Relaxed structures: Ca2Hf3O8

Films of Ca2Hf3O8 with (100) faces were cut to different thicknesses. Each has the bulk's composition, and bare surfaces. Indices refer to the conventional cell of the ordered crystal (C2/m). The in-plane lattice was held at the bulk's, and all atoms relaxed.

The (100) surface of Ca2Hf3O8 (C2/m), 5.2 Å film, relaxed in r2SCAN (VASP):
13
Lattice="5.367 0 0 0 6.4306 0 0 0 17.6195" pbc="T T F"
Ca 1.982 0 6.865
O 4.039 0 7.63
O 1.06 1.731 7.729
O 1.06 4.7 7.729
O 3.794 3.215 7.788
Hf 4.688 1.579 8.81
Hf 2.005 3.215 8.81
Hf 4.688 4.852 8.81
O 0.215 3.215 9.831
O 2.949 1.731 9.89
O 2.949 4.7 9.89
O 5.337 0 9.99
Ca 2.027 0 10.754

The (100) surface of Ca2Hf3O8 (C2/m), 5.2 Å film, relaxed in PBEsol (Quantum ESPRESSO):
13
Lattice="5.3656 0 0 0 6.4295 0 0 0 17.6195" pbc="T T F"
Ca 1.985 0 6.896
O 4.028 0 7.629
O 1.063 1.725 7.721
O 1.063 4.704 7.721
O 3.795 3.215 7.786
Hf 4.687 1.579 8.81
Hf 2.004 3.215 8.81
Hf 4.687 4.851 8.81
O 0.213 3.215 9.834
O 2.945 1.725 9.898
O 2.945 4.704 9.898
O 5.346 0 9.991
Ca 2.023 0 10.724

The (100) surface of Ca2Hf3O8 (C2/m), 10.5 Å film, relaxed in r2SCAN (VASP):
26
Lattice="5.367 0 0 0 6.4306 0 0 0 22.8618" pbc="T T F"
Ca 1.953 0 6.876
O 4.032 0 7.563
O 1.079 1.767 7.71
O 1.079 4.663 7.71
O 3.779 3.215 7.757
Hf 4.704 1.552 8.748
Hf 4.704 4.878 8.748
Hf 2.023 3.215 8.815
O 0.062 0 9.846
O 0.185 3.215 9.841
O 3.024 1.78 9.942
O 3.024 4.65 9.942
Ca 2.049 0 11.127
Ca 3.964 3.215 11.735
O 2.99 1.435 12.92
O 2.99 4.995 12.92
O 0.461 0 13.021
O 0.585 3.215 13.016
Hf 3.991 0 14.047
Hf 1.31 1.663 14.114
Hf 1.31 4.767 14.114
O 2.235 0 15.105
O 4.935 1.448 15.152
O 4.935 4.982 15.152
O 1.982 3.215 15.299
Ca 4.06 3.215 15.986

The (100) surface of Ca2Hf3O8 (C2/m), 10.5 Å film, relaxed in PBEsol (Quantum ESPRESSO):
26
Lattice="5.3656 0 0 0 6.4295 0 0 0 22.8618" pbc="T T F"
Ca 1.958 0 6.933
O 4.024 0 7.582
O 1.086 1.766 7.717
O 1.086 4.663 7.717
O 3.785 3.215 7.773
Hf 4.707 1.553 8.764
Hf 2.027 3.215 8.832
Hf 4.707 4.876 8.764
O 0.086 0 9.859
O 0.187 3.215 9.863
O 3.026 1.777 9.968
O 3.026 4.653 9.968
Ca 2.057 0 11.128
Ca 3.955 3.215 11.734
O 2.986 1.438 12.894
O 2.986 4.992 12.894
O 0.459 0 12.999
O 0.56 3.215 13.003
Hf 3.985 0 14.03
Hf 1.305 1.662 14.098
Hf 1.305 4.768 14.098
O 2.227 0 15.089
O 4.926 1.449 15.144
O 4.926 4.981 15.144
O 1.988 3.215 15.28
Ca 4.054 3.215 15.928

The (100) surface of Ca2Hf3O8 (C2/m), 15.7 Å film, relaxed in r2SCAN (VASP):
39
Lattice="5.367 0 0 0 6.4306 0 0 0 28.1042" pbc="T T F"
Ca 1.949 0 6.859
O 4.025 0 7.549
O 1.075 1.766 7.692
O 3.775 3.215 7.741
O 1.075 4.664 7.692
Hf 4.7 1.552 8.733
Hf 4.7 4.878 8.733
Hf 2.018 3.215 8.795
O 0.061 0 9.828
O 0.181 3.215 9.823
O 3.019 1.782 9.927
O 3.019 4.649 9.927
Ca 2.056 0 11.107
Ca 3.95 3.215 11.72
O 3.012 1.41 12.903
O 0.573 3.215 12.949
O 3.012 5.021 12.903
O 0.447 0 12.99
Hf 4.009 0 14.052
Hf 1.326 1.696 14.052
Hf 1.326 4.735 14.052
O 2.204 0 15.114
O 5.006 1.41 15.201
O 2.079 3.215 15.155
O 5.006 5.021 15.201
Ca 4.068 3.215 16.385
Ca 0.595 0 16.998
O 4.999 1.782 18.177
O 4.999 4.649 18.177
O 2.59 0 18.277
O 2.47 3.215 18.281
Hf 0.633 3.215 19.309
Hf 3.318 1.552 19.371
Hf 3.318 4.878 19.371
O 1.577 1.766 20.412
O 4.243 3.215 20.363
O 1.577 4.664 20.412
O 3.993 0 20.555
Ca 0.702 0 21.245

The (100) surface of Ca2Hf3O8 (C2/m), 15.7 Å film, relaxed in PBEsol (Quantum ESPRESSO):
39
Lattice="5.3656 0 0 0 6.4295 0 0 0 28.1042" pbc="T T F"
Ca 1.959 0 6.929
O 4.023 0 7.581
O 1.087 1.766 7.713
O 1.087 4.663 7.713
O 3.787 3.215 7.769
Hf 4.709 1.553 8.762
Hf 2.028 3.215 8.826
Hf 4.709 4.876 8.762
O 0.091 0 9.853
O 0.188 3.215 9.859
O 3.027 1.779 9.966
O 3.027 4.651 9.966
Ca 2.07 0 11.122
Ca 3.947 3.215 11.735
O 3.013 1.411 12.893
O 3.013 5.019 12.893
O 0.451 0 12.986
O 0.554 3.215 12.954
Hf 4.008 0 14.052
Hf 1.325 1.694 14.052
Hf 1.325 4.736 14.052
O 2.2 0 15.118
O 2.097 3.215 15.15
O 5.003 1.411 15.211
O 5.003 5.019 15.211
Ca 4.069 3.215 16.369
Ca 0.58 0 16.983
O 4.989 1.779 18.138
O 4.989 4.651 18.138
O 2.462 3.215 18.245
O 2.56 0 18.251
Hf 3.307 1.553 19.342
Hf 0.623 3.215 19.278
Hf 3.307 4.876 19.342
O 4.229 3.215 20.335
O 1.564 1.766 20.391
O 1.564 4.663 20.391
O 3.993 0 20.523
Ca 0.691 0 21.175
